Relaxed point defects in MoSe2S2W (P3m1)

Each is one defect in a periodic cell, named by the atoms that it adds and removes. Nearby atoms may have rearranged, and its site needn't be the most stable one. Unless it was free, the lattice is the bulk crystal's, which may come from another functional.

One interstitial W atom (Mo9S18Se18W10, charge +3, atomic moments summing to 2.8 μB), loosely relaxed in r2SCAN+rVV10:
55
Lattice="9.7068 0 0 4.8534 8.4063 0 0 0 12.7628" pbc="T T T"
Mo 3.258 1.88 0.016
Mo 6.454 1.883 0.016
Mo 4.859 4.643 0.014
Mo 8.089 4.668 0.031
Mo 11.327 4.668 0.034
Mo 9.708 7.472 0.035
Mo 9.705 1.89 0.059
Mo 6.492 7.457 0.061
Mo 12.923 7.46 0.062
Se 1.638 0.946 1.731
Se 4.861 0.947 1.725
Se 8.078 0.946 1.735
Se 3.251 3.735 1.725
Se 6.469 3.734 1.724
Se 9.711 3.746 1.738
Se 4.858 6.521 1.735
Se 8.101 6.534 1.74
Se 11.321 6.535 1.743
S 3.245 1.873 4.79
S 6.452 1.874 4.791
S 9.703 1.889 4.798
S 4.849 4.651 4.792
S 8.097 4.674 4.805
S 11.307 4.672 4.806
S 6.486 7.458 4.799
S 9.7 7.454 4.805
S 12.92 7.458 4.801
W 1.634 0.945 6.294
W 4.853 0.928 6.327
W 8.071 0.948 6.294
W 3.229 3.74 6.328
W 6.476 3.741 6.33
W 9.704 3.762 6.34
W 4.855 6.517 6.294
W 8.109 6.524 6.339
W 11.303 6.526 6.338
Se 3.233 1.865 8.016
Se 6.463 1.866 8.019
Se 9.702 1.853 7.987
Se 4.848 4.662 8.02
Se 8.079 4.664 8.05
Se 11.323 4.666 8.042
Se 6.457 7.473 7.987
Se 9.703 7.471 8.04
Se 12.949 7.476 7.983
W 0.011 0.004 9.787
S 1.624 0.936 11.309
S 4.859 0.934 11.27
S 8.087 0.935 11.299
S 3.238 3.741 11.267
S 6.482 3.742 11.257
S 9.712 3.746 11.276
S 4.854 6.538 11.303
S 8.1 6.538 11.277
S 11.325 6.539 11.281

One interstitial W atom (Mo9S18Se18W10, charge +1, atomic moments summing to 0.8 μB), loosely relaxed in r2SCAN+rVV10:
55
Lattice="9.7068 0 0 4.8534 8.4063 0 0 0 12.7628" pbc="T T T"
Mo 6.456 1.885 0.094
Mo 9.667 1.853 0.098
Mo 4.859 4.667 0.111
Mo 8.08 4.662 0.065
Mo 11.302 4.683 0.087
Mo 6.446 7.439 0.117
Mo 9.688 7.449 0.089
Mo 12.917 7.467 0.075
Mo 3.198 1.863 0.255
Se 1.553 0.901 1.842
Se 4.873 0.909 1.822
Se 8.061 0.92 1.789
Se 6.489 3.743 1.795
Se 9.689 3.734 1.78
Se 3.218 3.783 1.832
Se 4.819 6.537 1.799
Se 8.085 6.52 1.788
Se 11.317 6.544 1.783
S 3.26 1.87 4.72
S 6.525 1.881 4.737
S 9.693 1.88 4.741
S 4.905 4.693 4.736
S 11.308 4.692 4.737
S 6.482 7.44 4.736
S 9.73 7.435 4.736
S 8.108 4.672 4.775
S 12.956 7.472 4.774
W 1.597 0.911 6.212
W 4.931 0.905 6.214
W 3.258 3.805 6.21
W 8.111 0.942 6.292
W 6.491 3.737 6.289
W 9.732 3.737 6.289
W 4.879 6.541 6.289
W 11.338 6.537 6.292
W 8.109 6.55 6.287
Se 3.267 1.878 7.753
Se 6.476 1.858 7.977
Se 9.746 1.859 7.978
Se 4.856 4.663 7.975
Se 8.106 4.672 7.99
Se 11.356 4.66 7.98
Se 6.49 7.494 7.975
Se 9.726 7.487 7.98
Se 12.958 7.47 7.993
W 3.154 1.872 10.127
S 8.059 0.94 11.33
S 6.456 3.74 11.327
S 9.71 3.723 11.329
S 4.842 6.524 11.338
S 8.071 6.545 11.33
S 11.307 6.541 11.315
S 1.574 0.896 11.395
S 4.793 0.978 11.396
S 3.252 3.714 11.399

One interstitial Mo atom (Mo10S18Se18W9, charge +4), loosely relaxed in r2SCAN+rVV10:
55
Lattice="9.7068 0 0 4.8534 8.4063 0 0 0 12.7628" pbc="T T T"
Mo 8.115 4.645 -0.001
Mo 9.725 7.441 0
Mo 6.554 7.411 0.076
Se 1.638 0.922 1.701
Se 4.855 0.923 1.702
Se 8.105 0.92 1.664
Se 3.253 3.724 1.682
Se 6.474 3.737 1.708
Se 9.741 3.687 1.669
Se 4.861 6.514 1.699
Se 8.162 6.488 1.744
Se 11.382 6.526 1.668
S 3.225 1.885 4.828
S 6.433 1.897 4.811
S 9.703 1.905 4.833
S 4.838 4.676 4.822
S 8.098 4.693 4.845
S 11.292 4.689 4.841
S 6.473 7.477 4.839
S 9.695 7.46 4.843
S 12.919 7.472 4.842
W 1.62 0.957 6.343
W 8.059 0.976 6.312
W 4.855 6.53 6.341
W 4.841 0.946 6.356
W 3.217 3.762 6.361
W 6.463 3.762 6.359
W 9.703 3.768 6.387
W 8.091 6.549 6.38
W 11.307 6.541 6.379
Se 9.672 1.842 8.042
Se 6.452 1.885 8.042
Se 12.956 7.534 8.023
Se 3.223 1.883 8.05
Se 4.84 4.679 8.058
Se 8.066 4.683 8.08
Se 11.32 4.682 8.078
Se 6.426 7.503 8.06
Se 9.698 7.491 8.068
Mo 9.518 0.074 9.959
S 4.849 0.914 11.244
S 3.25 3.722 11.216
S 6.487 3.748 11.225
S 9.729 3.728 11.224
S 8.133 6.506 11.25
S 11.334 6.517 11.227
S 1.672 0.818 11.26
S 7.962 1.012 11.271
S 4.977 6.531 11.265
Mo 9.728 1.826 12.712
Mo 3.252 1.863 12.733
Mo 4.86 4.63 12.729
Mo 11.342 4.648 12.734
Mo 12.984 7.462 12.701
Mo 6.426 1.89 12.753

One interstitial Mo atom (Mo10S18Se18W9, charge +2), relaxed in r2SCAN+rVV10:
55
Lattice="9.7068 0 0 4.8534 8.4063 0 0 0 12.7628" pbc="T T T"
Mo 6.472 1.884 0.099
Mo 9.683 1.881 0.102
Mo 4.866 4.667 0.098
Mo 8.082 4.668 0.069
Mo 11.295 4.679 0.1
Mo 6.468 7.446 0.103
Mo 9.697 7.444 0.101
Mo 12.93 7.468 0.073
Mo 3.22 1.86 0.256
Se 1.563 0.905 1.845
Se 4.89 0.909 1.84
Se 8.078 0.92 1.789
Se 6.485 3.747 1.796
Se 9.689 3.742 1.795
Se 3.23 3.784 1.837
Se 4.833 6.54 1.788
Se 8.083 6.525 1.796
Se 11.331 6.544 1.79
S 3.244 1.867 4.711
S 6.513 1.878 4.735
S 9.678 1.876 4.737
S 4.89 4.693 4.735
S 11.299 4.692 4.734
S 6.466 7.436 4.735
S 9.719 7.432 4.732
S 8.095 4.67 4.77
S 12.945 7.469 4.771
W 1.578 0.906 6.207
W 4.918 0.902 6.206
W 3.244 3.803 6.206
W 8.097 0.937 6.289
W 6.478 3.736 6.286
W 9.72 3.736 6.284
W 4.863 6.539 6.29
W 8.097 6.547 6.283
W 11.329 6.537 6.291
Se 3.247 1.872 7.719
Se 6.462 1.857 7.972
Se 9.728 1.858 7.971
Se 4.846 4.659 7.973
Se 8.095 4.67 7.984
Se 11.342 4.658 7.977
Se 6.477 7.487 7.971
Se 9.71 7.485 7.976
Se 12.945 7.469 7.994
Mo 3.22 1.862 10.116
S 8.081 0.946 11.335
S 6.466 3.738 11.325
S 9.708 3.737 11.326
S 4.856 6.532 11.333
S 8.087 6.544 11.326
S 11.313 6.536 11.324
S 1.625 0.944 11.437
S 4.823 0.952 11.435
S 3.231 3.704 11.433

One interstitial Mo atom (Mo10S18Se18W9, charge +3, atomic moments summing to 2.8 μB), loosely relaxed in r2SCAN+rVV10:
55
Lattice="9.7068 0 0 4.8534 8.4063 0 0 0 12.7628" pbc="T T T"
Mo 3.26 1.882 0.024
Mo 6.455 1.887 0.023
Mo 4.862 4.642 0.022
Mo 8.091 4.669 0.031
Mo 11.329 4.67 0.036
Mo 9.71 7.473 0.036
Mo 9.708 1.889 0.052
Mo 6.492 7.46 0.055
Mo 12.926 7.463 0.059
Se 1.637 0.945 1.73
Se 4.862 0.946 1.731
Se 8.084 0.947 1.734
Se 3.25 3.737 1.731
Se 6.474 3.736 1.731
Se 9.712 3.746 1.735
Se 4.862 6.526 1.734
Se 8.101 6.536 1.738
Se 11.325 6.537 1.743
S 3.24 1.87 4.79
S 6.453 1.872 4.792
S 9.701 1.885 4.797
S 4.847 4.653 4.793
S 8.093 4.672 4.8
S 11.306 4.67 4.801
S 6.482 7.458 4.798
S 9.698 7.454 4.8
S 12.921 7.459 4.801
W 1.631 0.943 6.297
W 4.851 0.927 6.325
W 8.071 0.946 6.297
W 3.227 3.739 6.326
W 6.474 3.74 6.328
W 9.701 3.761 6.334
W 4.854 6.517 6.298
W 8.106 6.522 6.333
W 11.301 6.524 6.332
Se 3.233 1.865 8.015
Se 6.46 1.865 8.018
Se 9.7 1.863 7.985
Se 4.846 4.659 8.019
Se 8.078 4.663 8.045
Se 11.32 4.665 8.036
Se 6.466 7.467 7.985
Se 9.701 7.469 8.034
Se 12.938 7.47 7.982
Mo 0.005 0.001 9.795
S 1.638 0.943 11.306
S 4.861 0.937 11.274
S 8.077 0.942 11.304
S 3.242 3.741 11.272
S 6.482 3.742 11.261
S 9.715 3.749 11.276
S 4.855 6.527 11.308
S 8.104 6.539 11.277
S 11.327 6.54 11.282

One interstitial Mo atom (Mo10S18Se18W9, charge +1, atomic moments summing to 0.8 μB), relaxed in r2SCAN+rVV10:
55
Lattice="9.7068 0 0 4.8534 8.4063 0 0 0 12.7628" pbc="T T T"
Mo 6.457 1.884 0.095
Mo 9.667 1.853 0.102
Mo 4.859 4.669 0.116
Mo 8.08 4.663 0.07
Mo 11.303 4.685 0.09
Mo 6.446 7.439 0.122
Mo 9.688 7.451 0.091
Mo 12.917 7.467 0.079
Mo 3.196 1.864 0.246
Se 1.555 0.903 1.843
Se 4.871 0.912 1.821
Se 8.061 0.92 1.791
Se 6.488 3.742 1.796
Se 9.691 3.735 1.782
Se 3.218 3.781 1.832
Se 4.819 6.537 1.803
Se 8.087 6.521 1.791
Se 11.316 6.545 1.785
S 3.26 1.869 4.715
S 6.525 1.881 4.737
S 9.694 1.88 4.74
S 4.904 4.692 4.736
S 11.309 4.69 4.737
S 6.482 7.439 4.736
S 9.729 7.435 4.736
S 8.108 4.672 4.773
S 12.956 7.472 4.773
W 1.598 0.912 6.211
W 4.929 0.906 6.213
W 3.258 3.801 6.209
W 8.111 0.941 6.291
W 6.492 3.737 6.288
W 9.731 3.737 6.287
W 4.878 6.54 6.288
W 8.109 6.549 6.287
W 11.339 6.536 6.291
Se 3.268 1.876 7.747
Se 6.476 1.857 7.975
Se 9.746 1.858 7.976
Se 4.856 4.662 7.973
Se 8.106 4.671 7.989
Se 11.356 4.659 7.978
Se 6.489 7.493 7.973
Se 9.726 7.486 7.978
Se 12.958 7.47 7.992
Mo 3.151 1.878 10.124
S 8.06 0.939 11.332
S 6.457 3.742 11.329
S 9.71 3.723 11.332
S 4.842 6.526 11.342
S 8.07 6.545 11.332
S 11.307 6.541 11.318
S 1.574 0.893 11.405
S 4.794 0.976 11.403
S 3.253 3.722 11.409

S in place of one W atom (Mo9S19Se18W8, charge +1, atomic moments summing to 0.8 μB), relaxed in r2SCAN+rVV10:
54
Lattice="9.7068 0 0 4.8534 8.4063 0 0 0 12.7628" pbc="T T T"
Se 1.621 0.932 1.673
Se 4.852 0.934 1.675
Se 8.088 0.929 1.667
Se 3.237 3.73 1.673
Se 6.47 3.73 1.665
Se 9.71 3.733 1.666
Se 4.853 6.534 1.668
Se 8.09 6.533 1.668
Se 11.326 6.533 1.667
S 6.485 1.887 4.842
S 9.626 1.985 4.819
S 8.053 4.632 4.817
S 6.541 7.328 4.809
S 12.947 7.469 4.844
S 4.864 4.643 4.858
S 11.354 4.655 4.897
S 9.707 7.489 4.875
S 3.247 1.851 5.037
S 0.927 0.535 6.294
W 4.919 0.982 6.386
W 8.051 0.96 6.38
W 6.478 3.733 6.408
W 3.303 3.764 6.447
W 9.662 3.806 6.374
W 8.126 6.45 6.363
W 4.872 6.5 6.37
W 11.333 6.549 6.386
Se 9.709 1.94 8.042
Se 6.566 7.44 8.036
Se 6.481 1.875 8.136
Se 4.893 4.708 8.134
Se 8.077 4.652 8.129
Se 11.328 4.679 8.084
Se 9.706 7.489 8.06
Se 12.965 7.481 8.084
Se 3.326 1.95 8.158
S 1.62 0.93 11.221
S 4.85 0.93 11.223
S 8.094 0.931 11.218
S 3.239 3.728 11.219
S 6.47 3.732 11.22
S 9.707 3.728 11.22
S 4.855 6.537 11.22
S 8.089 6.537 11.222
S 11.324 6.535 11.221
Mo 3.234 1.861 12.739
Mo 6.466 1.858 12.736
Mo 9.706 1.858 12.74
Mo 4.847 4.662 12.736
Mo 8.086 4.661 12.736
Mo 11.323 4.66 12.736
Mo 6.467 7.466 12.741
Mo 9.702 7.466 12.741
Mo 12.94 7.465 12.736

S in place of one Mo atom (Mo8S19Se18W9, charge -1, atomic moments summing to 0.8 μB), relaxed in r2SCAN+rVV10:
54
Lattice="9.7068 0 0 4.8534 8.4063 0 0 0 12.7628" pbc="T T T"
Se 6.463 3.714 1.645
Se 4.829 6.537 1.646
Se 1.615 0.864 1.665
Se 4.85 0.924 1.689
Se 8.004 0.88 1.717
Se 3.218 3.727 1.662
Se 9.64 3.78 1.67
Se 8.093 6.546 1.691
Se 11.314 6.539 1.684
S 3.226 1.864 4.878
S 6.464 1.864 4.879
S 9.696 1.863 4.878
S 4.846 4.668 4.879
S 8.08 4.665 4.88
S 11.315 4.666 4.878
S 6.461 7.469 4.88
S 9.699 7.47 4.88
S 12.934 7.47 4.878
W 1.611 0.935 6.405
W 4.85 0.936 6.406
W 8.082 0.933 6.406
W 3.231 3.736 6.403
W 6.466 3.733 6.406
W 9.702 3.735 6.405
W 4.846 6.539 6.407
W 8.084 6.539 6.405
W 11.322 6.539 6.404
Se 3.227 1.865 8.101
Se 6.464 1.861 8.11
Se 9.696 1.864 8.105
Se 4.845 4.666 8.103
Se 8.08 4.666 8.101
Se 11.318 4.666 8.101
Se 6.462 7.469 8.102
Se 9.7 7.469 8.103
Se 12.933 7.471 8.108
S 1.671 0.834 11.167
S 4.842 0.914 11.195
S 3.225 3.731 11.208
S 6.464 3.714 11.229
S 9.64 3.848 11.167
S 4.832 6.539 11.228
S 11.301 6.54 11.202
S 8.103 6.556 11.185
S 8.033 0.9 11.259
Mo 3.253 1.823 12.728
Mo 6.427 1.828 12.733
S 10.381 2.267 12.666
Mo 4.838 4.658 12.728
Mo 8.053 4.727 12.72
Mo 11.289 4.704 12.728
Mo 6.496 7.416 12.721
Mo 12.891 7.45 12.733
Mo 9.698 7.471 12.745

Se in place of one W atom (Mo9S18Se19W8, charge +2), relaxed in r2SCAN+rVV10:
54
Lattice="9.7068 0 0 4.8534 8.4063 0 0 0 12.7628" pbc="T T T"
Se 6.482 3.737 1.649
Se 9.721 3.741 1.649
Se 1.63 0.938 1.66
Se 4.865 0.942 1.661
Se 8.098 0.937 1.651
Se 3.246 3.738 1.657
Se 4.863 6.543 1.653
Se 8.1 6.541 1.653
Se 11.336 6.541 1.651
S 6.518 1.897 4.846
S 9.608 2.034 4.823
S 8.049 4.639 4.826
S 6.551 7.294 4.816
S 3.341 1.903 4.919
S 4.875 4.661 4.865
S 11.35 4.659 4.916
S 9.699 7.484 4.885
S 12.953 7.473 4.863
Se 1.056 0.616 6.366
W 4.93 1.006 6.352
W 8.054 0.954 6.4
W 6.483 3.741 6.421
W 9.642 3.838 6.405
W 8.136 6.424 6.397
W 4.862 6.51 6.396
W 11.333 6.555 6.4
W 3.327 3.778 6.452
Se 6.464 1.874 8.135
Se 3.302 1.953 8.097
Se 9.637 1.984 8.133
Se 4.892 4.712 8.147
Se 11.335 4.68 8.097
Se 6.566 7.366 8.121
Se 9.702 7.514 8.063
Se 12.958 7.489 8.104
Se 8.068 4.647 8.169
S 1.635 0.937 11.212
S 4.858 0.938 11.212
S 8.104 0.939 11.208
S 3.254 3.73 11.207
S 6.482 3.74 11.212
S 9.717 3.736 11.21
S 4.864 6.542 11.212
S 8.102 6.543 11.212
S 11.335 6.54 11.211
Mo 3.245 1.867 12.727
Mo 6.475 1.865 12.719
Mo 9.715 1.864 12.723
Mo 4.857 4.667 12.721
Mo 8.097 4.669 12.72
Mo 11.334 4.665 12.715
Mo 6.477 7.473 12.723
Mo 9.712 7.474 12.724
Mo 12.949 7.473 12.719

Se in place of one W atom (Mo9S18Se19W8, charge -2), loosely relaxed in r2SCAN+rVV10:
54
Lattice="9.7068 0 0 4.8534 8.4063 0 0 0 12.7628" pbc="T T T"
Mo 3.229 1.865 0.018
Mo 6.467 1.864 0.013
Mo 9.703 1.867 0.019
Mo 4.85 4.669 0.019
Mo 8.087 4.672 0.018
Mo 11.325 4.67 0.014
Mo 6.47 7.467 0.017
Mo 9.707 7.466 0.02
Mo 12.939 7.465 0.018
Se 1.617 0.932 1.717
Se 4.854 0.934 1.713
Se 8.084 0.933 1.712
Se 3.234 3.734 1.715
Se 6.47 3.733 1.716
Se 9.71 3.742 1.712
Se 4.858 6.539 1.721
Se 8.088 6.539 1.721
Se 11.326 6.532 1.721
S 3.398 1.906 4.752
S 6.448 1.891 4.755
S 9.518 1.905 4.751
S 4.881 4.667 4.8
S 8.075 4.678 4.838
S 11.326 4.653 4.834
S 6.487 7.421 4.84
S 9.724 7.447 4.832
S 12.964 7.467 4.84
W 4.967 0.914 6.348
W 7.969 0.951 6.346
Se 1.607 1.575 6.289
W 9.649 3.733 6.35
W 8.1 6.53 6.347
W 6.465 3.72 6.361
W 3.319 3.773 6.351
W 4.88 6.495 6.35
W 11.347 6.528 6.353
Se 11.325 4.645 8.04
Se 8.078 4.689 8.044
Se 9.718 7.44 8.047
Se 12.97 7.46 8.037
Se 3.348 1.893 8.103
Se 6.453 1.881 8.12
Se 9.576 1.89 8.106
Se 4.875 4.676 8.078
Se 6.487 7.425 8.061
S 1.615 0.933 11.257
S 4.848 0.932 11.257
S 8.091 0.932 11.259
S 3.237 3.736 11.258
S 6.471 3.741 11.259
S 9.707 3.738 11.259
S 4.856 6.539 11.258
S 8.092 6.542 11.256
S 11.324 6.539 11.253

Se in place of one W atom (Mo9S18Se19W8, charge +1, atomic moments summing to 0.9 μB), relaxed in r2SCAN+rVV10:
54
Lattice="9.7068 0 0 4.8534 8.4063 0 0 0 12.7628" pbc="T T T"
Se 1.63 0.938 1.67
Se 4.864 0.94 1.67
Se 8.099 0.936 1.662
Se 3.246 3.738 1.668
Se 6.482 3.737 1.661
Se 9.72 3.741 1.66
Se 4.863 6.542 1.664
Se 8.101 6.54 1.662
Se 11.335 6.54 1.663
S 6.499 1.898 4.841
S 9.596 2.031 4.81
S 8.054 4.644 4.822
S 6.554 7.292 4.805
S 3.325 1.91 4.911
S 4.879 4.666 4.853
S 11.347 4.664 4.902
S 9.705 7.489 4.886
S 12.956 7.48 4.854
Se 1.058 0.615 6.349
W 4.92 1.003 6.372
W 8.05 0.965 6.39
W 6.483 3.742 6.412
W 3.321 3.768 6.42
W 9.647 3.832 6.392
W 8.134 6.435 6.387
W 4.868 6.503 6.385
W 11.34 6.558 6.392
Se 3.313 1.939 8.101
Se 6.473 1.878 8.13
Se 9.645 1.985 8.116
Se 4.882 4.696 8.131
Se 11.342 4.677 8.08
Se 6.559 7.367 8.108
Se 9.708 7.504 8.062
Se 12.966 7.489 8.094
Se 8.07 4.652 8.155
S 1.632 0.936 11.217
S 4.861 0.938 11.216
S 8.103 0.937 11.216
S 3.25 3.734 11.215
S 6.48 3.738 11.216
S 9.718 3.735 11.215
S 4.865 6.541 11.217
S 8.1 6.542 11.217
S 11.334 6.541 11.216
Mo 3.244 1.868 12.736
Mo 6.476 1.865 12.732
Mo 9.716 1.865 12.735
Mo 4.858 4.668 12.733
Mo 8.096 4.668 12.731
Mo 11.334 4.667 12.73
Mo 6.478 7.472 12.736
Mo 9.713 7.474 12.734
Mo 12.95 7.471 12.731

Se in place of one W atom (Mo9S18Se19W8, charge -1, atomic moments summing to 0.8 μB), loosely relaxed in r2SCAN+rVV10:
54
Lattice="9.7068 0 0 4.8534 8.4063 0 0 0 12.7628" pbc="T T T"
Mo 3.231 1.865 0.013
Mo 6.467 1.865 0.011
Mo 9.704 1.865 0.014
Mo 4.85 4.669 0.014
Mo 8.085 4.67 0.012
Mo 11.322 4.669 0.01
Mo 6.469 7.468 0.014
Mo 9.703 7.467 0.014
Mo 12.94 7.467 0.014
Se 1.618 0.933 1.711
Se 4.854 0.933 1.708
Se 8.087 0.933 1.706
Se 3.234 3.737 1.707
Se 6.471 3.736 1.708
Se 9.708 3.739 1.706
Se 4.857 6.539 1.714
Se 8.087 6.539 1.714
Se 11.325 6.536 1.71
S 3.397 1.907 4.761
S 6.462 1.887 4.79
S 9.528 1.909 4.752
S 4.878 4.662 4.802
S 8.077 4.667 4.839
S 11.327 4.658 4.837
S 9.715 7.451 4.84
S 12.961 7.464 4.841
S 6.485 7.411 4.854
Se 1.601 1.598 6.316
W 4.952 0.92 6.351
W 8.003 0.936 6.353
W 6.465 3.731 6.367
W 9.655 3.738 6.354
W 3.314 3.772 6.354
W 4.88 6.492 6.353
W 8.079 6.516 6.35
W 11.346 6.53 6.357
Se 11.327 4.65 8.047
Se 6.487 7.426 8.042
Se 9.709 7.443 8.044
Se 12.967 7.457 8.043
Se 3.352 1.893 8.1
Se 6.464 1.879 8.103
Se 9.578 1.897 8.115
Se 4.872 4.673 8.086
Se 8.082 4.679 8.055
S 1.617 0.933 11.255
S 4.851 0.933 11.254
S 8.089 0.933 11.255
S 3.236 3.737 11.254
S 6.47 3.74 11.255
S 9.706 3.737 11.255
S 4.855 6.539 11.254
S 8.089 6.54 11.253
S 11.324 6.54 11.252

Se in place of one Mo atom (Mo8S18Se19W9, charge -2), loosely relaxed in r2SCAN+rVV10:
54
Lattice="9.7068 0 0 4.8534 8.4063 0 0 0 12.7628" pbc="T T T"
Se 3.208 3.746 1.645
Se 6.468 3.76 1.644
Se 1.745 0.906 1.73
Se 4.87 0.925 1.727
Se 7.973 0.906 1.737
Se 9.688 3.783 1.672
Se 8.102 6.518 1.655
Se 11.305 6.528 1.681
Se 4.854 6.552 1.659
S 3.236 1.869 4.887
S 6.472 1.869 4.887
S 9.707 1.87 4.885
S 4.851 4.67 4.88
S 8.091 4.668 4.883
S 11.321 4.668 4.883
S 6.47 7.47 4.885
S 9.706 7.471 4.885
S 12.941 7.473 4.884
W 1.621 0.937 6.411
W 4.857 0.937 6.413
W 8.094 0.938 6.412
W 3.237 3.742 6.412
W 6.473 3.743 6.41
W 9.709 3.741 6.415
W 4.855 6.538 6.409
W 8.092 6.537 6.412
W 11.328 6.539 6.411
Se 3.236 1.868 8.111
Se 6.473 1.87 8.11
Se 9.708 1.867 8.115
Se 4.853 4.67 8.114
Se 8.088 4.667 8.117
Se 11.322 4.669 8.117
Se 6.469 7.468 8.108
Se 9.707 7.469 8.111
Se 12.943 7.47 8.109
S 1.787 0.899 11.132
S 4.868 0.921 11.14
S 7.933 0.897 11.128
S 3.215 3.737 11.222
S 6.456 3.751 11.216
S 9.69 3.804 11.205
S 8.101 6.542 11.219
S 4.852 6.55 11.219
S 11.304 6.55 11.193
Se 9.715 1.244 12.678
Mo 3.344 1.849 12.725
Mo 6.364 1.875 12.721
Mo 4.833 4.68 12.726
Mo 8.08 4.691 12.715
Mo 11.303 4.709 12.72
Mo 12.875 7.446 12.733
Mo 6.522 7.475 12.73
Mo 9.708 7.494 12.738

Se in place of one Mo atom (Mo8S18Se19W9, charge -1, atomic moments summing to 0.8 μB), loosely relaxed in r2SCAN+rVV10:
54
Lattice="9.7068 0 0 4.8534 8.4063 0 0 0 12.7628" pbc="T T T"
Se 1.745 0.897 1.74
Se 4.861 0.927 1.709
Se 7.97 0.903 1.739
Se 3.208 3.746 1.652
Se 6.474 3.758 1.65
Se 9.69 3.789 1.654
Se 4.852 6.548 1.667
Se 8.097 6.53 1.668
Se 11.311 6.533 1.693
S 3.235 1.868 4.881
S 6.472 1.868 4.88
S 9.706 1.869 4.88
S 4.852 4.669 4.877
S 8.09 4.668 4.878
S 11.321 4.668 4.878
S 6.47 7.47 4.88
S 9.706 7.47 4.879
S 12.942 7.472 4.88
W 1.621 0.937 6.406
W 4.858 0.936 6.405
W 8.094 0.937 6.406
W 3.237 3.741 6.405
W 6.475 3.741 6.405
W 9.709 3.74 6.408
W 4.856 6.539 6.404
W 8.092 6.538 6.406
W 11.328 6.538 6.405
Se 3.237 1.867 8.102
Se 6.471 1.868 8.102
Se 9.707 1.868 8.106
Se 4.853 4.669 8.104
Se 8.089 4.668 8.108
Se 11.323 4.669 8.107
Se 6.47 7.469 8.101
Se 9.708 7.47 8.102
Se 12.942 7.469 8.103
S 1.776 0.895 11.134
S 7.938 0.896 11.137
S 4.86 0.923 11.179
S 3.217 3.739 11.223
S 6.465 3.751 11.225
S 9.692 3.816 11.226
S 4.85 6.544 11.222
S 8.096 6.55 11.222
S 11.307 6.556 11.191
Se 9.718 1.217 12.7
Mo 3.312 1.86 12.73
Mo 6.384 1.874 12.728
Mo 4.833 4.677 12.733
Mo 8.098 4.703 12.722
Mo 11.299 4.719 12.724
Mo 12.879 7.446 12.737
Mo 6.516 7.471 12.735
Mo 9.712 7.48 12.746

Se in place of one Mo atom (Mo8S18Se19W9, charge +1, atomic moments summing to 0.9 μB), relaxed in r2SCAN+rVV10:
54
Lattice="9.7068 0 0 4.8534 8.4063 0 0 0 12.7628" pbc="T T T"
Mo 6.396 1.821 0.049
Mo 9.692 7.472 0.021
Se 1.632 0.808 1.684
Se 4.797 0.925 1.748
Se 3.204 3.725 1.692
Se 6.457 3.735 1.692
Se 9.622 3.836 1.695
Se 4.829 6.539 1.674
Se 8.1 6.548 1.741
Se 11.307 6.534 1.735
Se 7.953 0.877 1.763
S 3.232 1.866 4.851
S 6.472 1.859 4.85
S 9.702 1.863 4.851
S 4.851 4.667 4.851
S 8.088 4.665 4.851
S 11.32 4.665 4.85
S 6.466 7.47 4.853
S 9.706 7.471 4.852
S 12.941 7.472 4.853
W 1.619 0.938 6.374
W 4.859 0.938 6.372
W 8.09 0.934 6.375
W 3.237 3.737 6.371
W 6.474 3.733 6.37
W 9.71 3.735 6.373
W 4.854 6.54 6.375
W 8.092 6.539 6.37
W 11.33 6.541 6.372
Se 3.235 1.866 8.067
Se 6.472 1.863 8.074
Se 9.703 1.864 8.073
Se 4.852 4.666 8.068
Se 8.084 4.667 8.063
Se 11.324 4.668 8.066
Se 6.47 7.468 8.065
Se 9.706 7.47 8.065
Se 12.939 7.472 8.075
S 1.735 0.773 11.15
S 4.853 0.915 11.231
S 3.227 3.732 11.226
S 9.617 3.934 11.155
S 11.292 6.538 11.228
S 8.122 6.562 11.2
S 6.464 3.707 11.276
S 4.832 6.539 11.255
S 8.048 0.894 11.378
Se 10.273 2.212 12.646
Mo 3.257 1.837 12.748
Mo 6.52 7.387 12.743
Mo 4.832 4.658 12.76
Mo 11.308 4.712 12.751
Mo 8.036 4.761 12.75
Mo 12.865 7.431 12.758

W in place of one S atom (Mo9S17Se18W10, charge +2), loosely relaxed in r2SCAN+rVV10:
54
Lattice="9.7068 0 0 4.8534 8.4063 0 0 0 12.7628" pbc="T T T"
Mo 3.236 1.875 0.04
Mo 6.473 1.876 0.042
Mo 9.711 1.872 0.018
Mo 4.852 4.672 0.032
Mo 8.084 4.67 0.037
Mo 11.33 4.672 0.039
Mo 6.466 7.474 0.04
Mo 9.708 7.475 0.032
Mo 12.948 7.475 0.043
Se 4.858 0.94 1.726
Se 1.606 0.951 1.737
Se 8.117 0.954 1.741
Se 3.243 3.746 1.728
Se 6.47 3.747 1.729
Se 9.712 3.726 1.736
Se 4.859 6.536 1.73
Se 8.094 6.544 1.726
Se 11.329 6.545 1.728
W 9.676 1.842 4.554
S 3.244 1.878 4.781
S 6.467 1.885 4.788
S 8.064 4.648 4.773
S 4.851 4.663 4.781
S 11.345 4.663 4.779
S 6.443 7.455 4.774
S 9.706 7.467 4.776
S 12.964 7.454 4.786
W 1.58 0.946 6.268
W 4.858 0.932 6.311
W 8.13 0.951 6.295
W 3.26 3.746 6.315
W 6.449 3.749 6.322
W 9.705 3.697 6.265
W 4.857 6.506 6.322
W 8.094 6.538 6.298
W 11.328 6.539 6.309
Se 3.229 1.875 8.001
Se 6.467 1.879 8.014
Se 9.712 1.868 8.049
Se 4.85 4.662 8.041
Se 8.077 4.663 8.002
Se 11.332 4.654 8.001
Se 6.464 7.454 8.004
Se 9.7 7.461 8.003
Se 12.953 7.451 8.014
S 1.629 0.936 11.276
S 4.86 0.947 11.279
S 8.089 0.937 11.279
S 3.237 3.742 11.274
S 6.475 3.742 11.274
S 9.712 3.749 11.278
S 4.856 6.546 11.275
S 8.088 6.543 11.278
S 11.335 6.545 11.278
